Relaxed structures: P212121 BaGeO3(001) on Fm-3m CsF(100)

4 cells of BaGeO3(001) on 6 of CsF(100), with [010] along [001]; the film is strained by +4.4% and −2.9% in the plane and −0.4% along its normal. The learned potential PET-MAD placed the film on the substrate, for up to three pairs of terminations. DFT then relaxed up to 6 Å on each side of the interface, with the rest of the substrate held and the rest of the film rigid, and the same atoms of each slab alone.

The interface (24 Ba, 42 Cs, 42 F, 24 Ge and 72 O atoms), relaxed in r2SCAN+rVV10:
204
Lattice="4.2077 4.2077 0 -12.6233 12.6233 0 0 0 51.2" pbc="T T F"
Cs -0.002 4.209 6.837
Cs 4.205 4.209 6.837
Cs -4.21 8.417 6.837
Cs -0.002 8.417 6.837
Cs -8.418 12.625 6.837
Cs -4.21 12.625 6.837
F 2.099 2.104 6.948
F -2.109 6.312 6.948
F 2.099 6.312 6.948
F -6.317 10.52 6.948
F -2.109 10.52 6.948
F -6.317 14.728 6.948
F -0.001 0.008 9.781
F -4.209 4.216 9.781
F -0.001 4.216 9.781
F -8.417 8.424 9.781
F -4.209 8.424 9.781
F -8.417 12.632 9.781
Cs -2.097 2.112 9.851
Cs 2.111 2.112 9.851
Cs -6.305 6.32 9.851
Cs -2.097 6.32 9.851
Cs -10.512 10.527 9.851
Cs -6.305 10.527 9.851
Cs 0 0 12.84
F -2.104 2.104 12.84
F 2.104 2.104 12.84
Cs -4.208 4.208 12.84
Cs 0 4.208 12.84
F -6.312 6.312 12.84
F -2.104 6.312 12.84
Cs -8.415 8.415 12.84
Cs -4.208 8.415 12.84
F -10.519 10.519 12.84
F -6.312 10.519 12.84
Cs -8.415 12.623 12.84
F 0 0 15.815
Cs -2.104 2.104 15.815
Cs 2.104 2.104 15.815
F -4.208 4.208 15.815
F 0 4.208 15.815
Cs -6.312 6.312 15.815
Cs -2.104 6.312 15.815
F -8.415 8.415 15.815
F -4.208 8.415 15.815
Cs -10.519 10.519 15.815
Cs -6.312 10.519 15.815
F -8.415 12.623 15.815
Cs 0 0 18.79
F -2.104 2.104 18.79
F 2.104 2.104 18.79
Cs -4.208 4.208 18.79
Cs 0 4.208 18.79
F -6.312 6.312 18.79
F -2.104 6.312 18.79
Cs -8.415 8.415 18.79
Cs -4.208 8.415 18.79
F -10.519 10.519 18.79
F -6.312 10.519 18.79
Cs -8.415 12.623 18.79
F 0.003 4.214 21.633
F -4.171 8.419 21.626
Cs -2.076 2.076 21.731
Cs -2.193 6.217 21.747
Cs -6.28 6.31 21.721
Cs -10.362 10.671 21.782
F -0.099 8.283 21.869
Cs -6.292 10.444 21.916
F -8.233 12.754 21.895
F -8.386 16.715 21.901
Cs 2.053 2.091 22.018
F -4.304 12.622 21.989
F -2.011 2.209 24.519
Cs -0.161 4.492 24.507
F -6.066 6.424 24.487
Cs -3.904 8.376 24.52
Cs -7.669 13.002 24.803
Cs 4.012 4.208 25.048
F 1.493 2.351 25.108
Cs -0.132 8.193 25.13
F -6.091 10.103 25.075
Cs -4.027 12.392 25.05
F -2.392 6.102 25.186
F -9.819 11.209 25.393
O 0.156 5.658 27.265
O -2.988 8.793 27.304
O -6.266 12.053 27.387
O -9.205 14.876 27.389
Ba 0.754 2.814 27.665
Ba -5.676 9.274 27.71
Ba -2.485 6.039 27.8
Ba -9.065 12.092 27.848
O -1.897 3.429 28.217
O -11.555 12.925 28.244
O -5.154 6.696 28.271
Ge 1.269 6.272 28.417
O -8.232 9.687 28.39
Ge -1.929 9.493 28.458
Ge -8.229 15.674 28.544
Ge -5.154 12.594 28.572
O 2.365 4.862 28.781
O -0.707 8.178 28.8
O -4.029 11.184 28.822
O -6.884 14.542 28.986
O 0.612 6.299 30.112
O -2.569 9.434 30.154
O -8.911 15.71 30.213
O -5.755 12.547 30.275
Ge -0.763 7.421 30.442
Ge 2.327 4.224 30.468
Ge -3.966 10.519 30.497
O 0.942 3.2 30.628
O -2.16 6.403 30.587
O -8.531 12.709 30.613
Ge -7.113 13.701 30.558
O -5.353 9.502 30.684
Ba -1.564 3.786 31.25
Ba -4.72 6.933 31.264
Ba -7.871 10.069 31.306
Ba -11.072 13.245 31.301
O 2.899 5.257 31.728
O -0.204 8.41 31.743
O -3.376 11.554 31.748
O -6.549 14.712 31.839
O -0.857 4.796 33.603
O -4.012 7.952 33.603
O -7.168 11.108 33.603
O -10.324 14.264 33.603
Ba 1.918 4.48 34.084
Ba -1.238 7.636 34.084
Ba -4.394 10.792 34.084
Ba -7.549 13.948 34.084
O 1.351 6.988 34.721
O -1.805 10.144 34.721
O -4.961 13.3 34.721
O -8.116 16.456 34.721
Ge -1.855 4.188 34.877
Ge -5.011 7.343 34.877
Ge -8.167 10.499 34.877
Ge -11.323 13.655 34.877
O 0.159 2.397 35.205
O -2.996 5.552 35.205
O -6.152 8.708 35.205
O -9.308 11.864 35.205
O -1.139 4.26 36.53
O -4.294 7.416 36.53
O -7.45 10.572 36.53
O -10.606 13.728 36.53
Ge 0.217 3.112 36.859
Ge -2.939 6.268 36.859
Ge -6.095 9.424 36.859
Ge -9.251 12.58 36.859
O 1.599 4.146 37.021
O -1.557 7.302 37.021
O -4.713 10.458 37.021
O -7.869 13.614 37.021
Ba 0.969 6.712 37.648
Ba -2.187 9.868 37.648
Ba -5.342 13.024 37.648
Ba -8.498 16.179 37.648
O -0.361 2.085 38.126
O -3.517 5.24 38.126
O -6.673 8.396 38.126
O -9.829 11.552 38.126
O 0.202 5.725 39.968
O -2.954 8.881 39.968
O -6.11 12.037 39.968
O -9.266 15.193 39.968
Ba 0.624 2.842 40.464
Ba -2.532 5.998 40.464
Ba -5.688 9.153 40.464
Ba -8.843 12.309 40.464
O -1.973 3.46 41.159
O -5.129 6.616 41.159
O -8.284 9.772 41.159
O -11.44 12.927 41.159
Ge 1.209 6.266 41.263
Ge -1.947 9.422 41.263
Ge -5.103 12.577 41.263
Ge -8.259 15.733 41.263
O 2.318 4.875 41.539
O -0.838 8.03 41.539
O -3.994 11.186 41.539
O -7.149 14.342 41.539
O 0.492 6.208 42.907
O -2.664 9.364 42.907
O -5.819 12.52 42.907
O -8.975 15.676 42.907
Ge 2.332 4.267 43.258
Ge -0.824 7.422 43.258
Ge -3.98 10.578 43.258
Ge -7.135 13.734 43.258
O 0.947 3.252 43.469
O -2.209 6.408 43.469
O -5.365 9.564 43.469
O -8.521 12.72 43.469
Ba -1.617 3.777 43.94
Ba -4.773 6.933 43.94
Ba -7.929 10.089 43.94
Ba -11.085 13.245 43.94
O -1.153 1.178 44.331
O -4.308 4.334 44.331
O -7.464 7.489 44.331
O -10.62 10.645 44.331

The strained slab of P212121 BaGeO3(001) alone (24 Ba, 24 Ge and 72 O atoms), relaxed in r2SCAN+rVV10:
120
Lattice="4.2077 4.2077 0 -12.6233 12.6233 0 0 0 30.24" pbc="T T F"
O 0.108 5.548 6.648
O -3.047 8.702 6.648
O -6.204 11.859 6.647
O -9.359 15.014 6.647
Ba 0.657 2.856 7.06
Ba -2.5 6.011 7.061
Ba -5.655 9.167 7.06
Ba -8.811 12.323 7.06
O -1.971 3.443 7.525
O -5.128 6.601 7.524
O -8.283 9.755 7.523
O -11.439 12.912 7.524
Ge 1.221 6.266 7.732
Ge -1.935 9.422 7.731
Ge -5.09 12.578 7.731
Ge -8.246 15.734 7.731
O 2.428 4.943 8.085
O -0.726 8.102 8.086
O -3.883 11.255 8.084
O -7.038 14.413 8.085
O 0.604 6.271 9.445
O -2.551 9.427 9.445
O -5.707 12.583 9.444
O -8.863 15.739 9.444
Ge 2.37 4.225 9.731
Ge -0.785 7.382 9.731
Ge -3.941 10.537 9.73
Ge -7.097 13.693 9.73
O 0.968 3.202 9.831
O -2.188 6.358 9.829
O -5.344 9.514 9.83
O -8.499 12.67 9.829
Ba -1.568 3.756 10.524
Ba -4.724 6.912 10.524
Ba -7.88 10.067 10.524
Ba -11.036 13.223 10.524
O 2.922 5.236 11.018
O -0.234 8.392 11.019
O -3.39 11.549 11.018
O -6.546 14.704 11.018
O -0.846 4.778 12.853
O -4.002 7.934 12.853
O -7.157 11.089 12.853
O -10.313 14.245 12.853
Ba 1.929 4.462 13.335
Ba -1.227 7.618 13.335
Ba -4.383 10.773 13.335
Ba -7.538 13.929 13.335
O 1.362 6.97 13.972
O -1.794 10.126 13.972
O -4.95 13.281 13.972
O -8.106 16.437 13.972
Ge -1.844 4.169 14.127
Ge -5 7.325 14.127
Ge -8.156 10.481 14.127
Ge -11.312 13.637 14.127
O 0.17 2.378 14.455
O -2.986 5.534 14.455
O -6.141 8.69 14.455
O -9.297 11.845 14.455
O -1.128 4.242 15.781
O -4.284 7.397 15.781
O -7.439 10.553 15.781
O -10.595 13.709 15.781
Ge 0.227 3.094 16.11
Ge -2.928 6.249 16.11
Ge -6.084 9.405 16.11
Ge -9.24 12.561 16.11
O 1.609 4.128 16.272
O -1.546 7.284 16.272
O -4.702 10.44 16.272
O -7.858 13.595 16.272
Ba 0.98 6.693 16.898
Ba -2.176 9.849 16.898
Ba -5.332 13.005 16.898
Ba -8.487 16.161 16.898
O -0.35 2.066 17.376
O -3.506 5.222 17.376
O -6.662 8.378 17.376
O -9.818 11.533 17.376
O 0.212 5.707 19.218
O -2.943 8.863 19.218
O -6.099 12.018 19.218
O -9.255 15.174 19.218
Ba 0.635 2.823 19.715
Ba -2.521 5.979 19.715
Ba -5.677 9.135 19.715
Ba -8.833 12.291 19.715
O -1.962 3.441 20.41
O -5.118 6.597 20.41
O -8.274 9.753 20.41
O -11.43 12.909 20.41
Ge 1.22 6.247 20.513
Ge -1.936 9.403 20.513
Ge -5.092 12.559 20.513
Ge -8.248 15.715 20.513
O 2.329 4.856 20.79
O -0.827 8.012 20.79
O -3.983 11.168 20.79
O -7.139 14.323 20.79
O 0.503 6.19 22.158
O -2.653 9.345 22.158
O -5.809 12.501 22.158
O -8.964 15.657 22.158
Ge 2.343 4.248 22.508
Ge -0.813 7.404 22.508
Ge -3.969 10.56 22.508
Ge -7.125 13.716 22.508
O 0.957 3.234 22.72
O -2.198 6.39 22.72
O -5.354 9.546 22.72
O -8.51 12.701 22.72
Ba -1.606 3.759 23.191
Ba -4.762 6.915 23.191
Ba -7.918 10.07 23.191
Ba -11.074 13.226 23.191
O -1.142 1.159 23.581
O -4.298 4.315 23.581
O -7.453 7.471 23.581
O -10.609 10.627 23.581
